Relaxed point defects in Sr2MgTeO6 (I4/m)

Each is one defect in a periodic cell, named by the atoms that it adds and removes. Nearby atoms may have rearranged, and its site needn't be the most stable one. Unless it was free, the lattice is the bulk crystal's, which may come from another functional.

One O vacancy (Mg6O35Sr12Te6, charge +2), loosely relaxed in r2SCAN:
59
Lattice="2.7906 -8.3718 -3.9932 8.3718 -2.7906 3.9932 -2.7906 -8.3718 3.9932" pbc="T T T"
Sr 2.805 -11.057 -2.089
O 2.907 -8.337 -1.964
Sr 5.678 -8.431 -1.899
Sr 2.724 -5.53 -1.893
O 1.625 -9.88 -0.053
Te 2.862 -13.817 -0.002
O 1.194 -12.953 -0.011
O 6.825 -12.786 -0.008
O 3.963 -12.354 -0.031
Mg 5.628 -11.137 0.015
O 7.241 -9.877 -0.01
O 4.323 -9.546 0.025
Te 2.826 -8.365 -0.025
O 1.326 -7.164 -0.044
O 6.906 -7.176 -0.007
O 4.002 -6.864 0.028
Mg 5.59 -5.595 0.033
O 1.367 -1.452 -0.03
O 1.522 -4.202 0.072
O 2.647 -14.096 1.852
O 8.327 -13.981 1.924
Sr 0.073 -8.455 1.899
O 2.763 -8.379 1.901
O 8.391 -8.355 1.921
Sr 2.871 -5.597 1.946
O 2.809 -2.731 1.921
Sr 8.345 -11.153 2.018
Sr 5.61 -8.357 1.993
Sr 8.369 -5.594 1.986
O 5.615 -16.732 2.075
Sr 5.645 -13.952 2.076
O -0.002 -11.174 2.08
O 5.571 -11.193 2.079
Sr 2.808 -11.059 2.066
O -0.145 -5.765 2.143
O 5.586 -5.574 2.085
O 4.334 -7.075 3.95
O 7.177 -17.9 4.017
Te 5.63 -16.739 3.997
O 6.779 -15.218 4.014
Mg 8.373 -13.968 3.989
O 4.382 -12.652 4.015
O 1.461 -12.39 3.997
O 7.076 -12.367 3.993
Te 5.591 -11.159 4.002
Te 0.011 -11.131 4
O 4.105 -9.959 4.011
O 1.256 -9.688 3.971
O 6.792 -9.674 3.953
Mg 2.797 -8.38 3.991
Mg 8.345 -8.374 3.979
O 1.324 -6.854 4.009
O 7.049 -6.779 4.024
Te 5.543 -5.591 3.997
O 6.721 -4.09 4.029
Mg 8.214 -2.883 3.975
O 5.641 -11.102 5.943
Sr 5.51 -8.357 5.883
Sr 2.779 -11.173 5.962

One O vacancy (Mg6O35Sr12Te6), loosely relaxed in r2SCAN:
59
Lattice="2.7906 -8.3718 -3.9932 8.3718 -2.7906 3.9932 -2.7906 -8.3718 3.9932" pbc="T T T"
Sr 2.781 -11.27 -1.972
O 2.923 -8.26 -1.964
Sr 5.65 -8.395 -1.926
Sr 2.808 -5.514 -1.927
O 1.601 -9.843 -0.134
Te 2.689 -14.095 0.008
O 6.812 -12.808 0.009
O 1.257 -12.693 0.025
O 3.922 -12.569 -0.018
Mg 5.558 -11.212 0.015
O 7.236 -9.902 0.015
O 4.304 -9.583 -0.015
Te 2.815 -8.367 -0.035
O 1.315 -7.175 -0.038
O 6.874 -7.224 0.029
Mg 5.587 -5.577 0.036
O 1.571 -4.226 -0.01
O 1.304 -1.515 0.027
O 4.003 -6.884 0.087
O 8.361 -13.968 1.893
Sr 2.76 -11.238 1.921
O 2.746 -8.458 1.887
Sr 0.081 -8.38 1.936
O 8.433 -8.378 1.924
O 2.782 -2.799 1.938
Sr 5.503 -13.966 1.972
O 2.804 -13.942 2.018
Sr 8.356 -11.171 2.02
Sr 5.562 -8.373 1.974
O -0.017 -5.611 1.987
Sr 2.72 -5.592 2.037
Sr 8.396 -5.593 2.005
O 5.614 -16.764 2.095
O 5.511 -11.229 2.084
O 0.001 -11.09 2.083
O 5.544 -5.551 2.07
O 6.753 -9.639 3.886
O 7.196 -17.874 4.006
Te 5.627 -16.745 4.008
O 6.737 -15.192 4.005
Mg 8.353 -13.95 3.96
O 1.48 -12.329 3.976
O 7.114 -12.312 4.001
Te 5.593 -11.152 4.01
Te -0.006 -11.118 4.01
O 4.076 -9.994 4.031
Mg 2.804 -8.391 3.982
Mg 8.36 -8.366 3.967
O 4.423 -7.129 3.955
O 1.565 -6.826 3.998
O 7.095 -6.725 3.957
Te 5.552 -5.583 3.976
O 6.696 -4.041 3.978
Mg 8.263 -2.861 3.995
O 4.429 -12.661 4.134
O 1.19 -9.64 4.052
Sr 5.569 -8.331 5.93
Sr 2.754 -11.17 5.955
O 5.714 -11.049 5.951

One O vacancy (Mg6O35Sr12Te6, charge +1, atomic moments summing to 0.7 μB), loosely relaxed in r2SCAN:
59
Lattice="2.7906 -8.3718 -3.9932 8.3718 -2.7906 3.9932 -2.7906 -8.3718 3.9932" pbc="T T T"
Sr 2.79 -11.186 -2.026
O 2.918 -8.292 -1.964
Sr 5.665 -8.424 -1.913
Sr 2.767 -5.522 -1.902
O 1.602 -9.853 -0.108
Te 2.779 -13.964 0.004
O 1.24 -12.782 0.028
O 6.818 -12.801 0.003
O 3.948 -12.483 -0.026
Mg 5.584 -11.186 0.016
O 7.237 -9.892 -0.002
O 4.308 -9.573 0.003
Te 2.817 -8.367 -0.03
O 1.317 -7.168 -0.048
O 6.884 -7.211 0.009
Mg 5.587 -5.587 0.034
O 1.549 -4.221 0.028
O 1.323 -1.496 0.009
O 4.003 -6.878 0.068
O 8.338 -13.981 1.906
Sr 0.079 -8.413 1.915
O 2.745 -8.43 1.892
O 8.414 -8.369 1.923
O 2.796 -2.774 1.932
O 2.772 -13.993 1.957
Sr 5.569 -13.96 2.022
Sr 2.782 -11.156 1.987
Sr 8.348 -11.163 2.021
Sr 5.578 -8.364 1.979
O -0.069 -5.656 2.045
Sr 2.786 -5.594 2.001
Sr 8.382 -5.599 1.999
O 5.626 -16.754 2.086
O 5.531 -11.221 2.084
O 0.001 -11.127 2.082
O 5.56 -5.559 2.075
O 6.763 -9.652 3.908
O 4.378 -7.108 3.948
O 7.19 -17.884 4.013
Te 5.628 -16.743 4.005
O 6.753 -15.203 4.009
Mg 8.359 -13.96 3.969
O 1.473 -12.354 3.982
O 7.101 -12.335 3.998
Te 5.593 -11.156 4.008
Te -0.003 -11.124 4.005
O 4.081 -9.987 4.02
O 1.213 -9.661 4.022
Mg 2.796 -8.393 3.982
Mg 8.349 -8.372 3.971
O 1.483 -6.83 3.986
O 7.074 -6.748 3.983
Te 5.546 -5.592 3.984
O 6.706 -4.066 4.005
Mg 8.242 -2.876 3.99
O 4.412 -12.662 4.092
O 5.688 -11.064 5.95
Sr 5.539 -8.345 5.907
Sr 2.766 -11.178 5.957
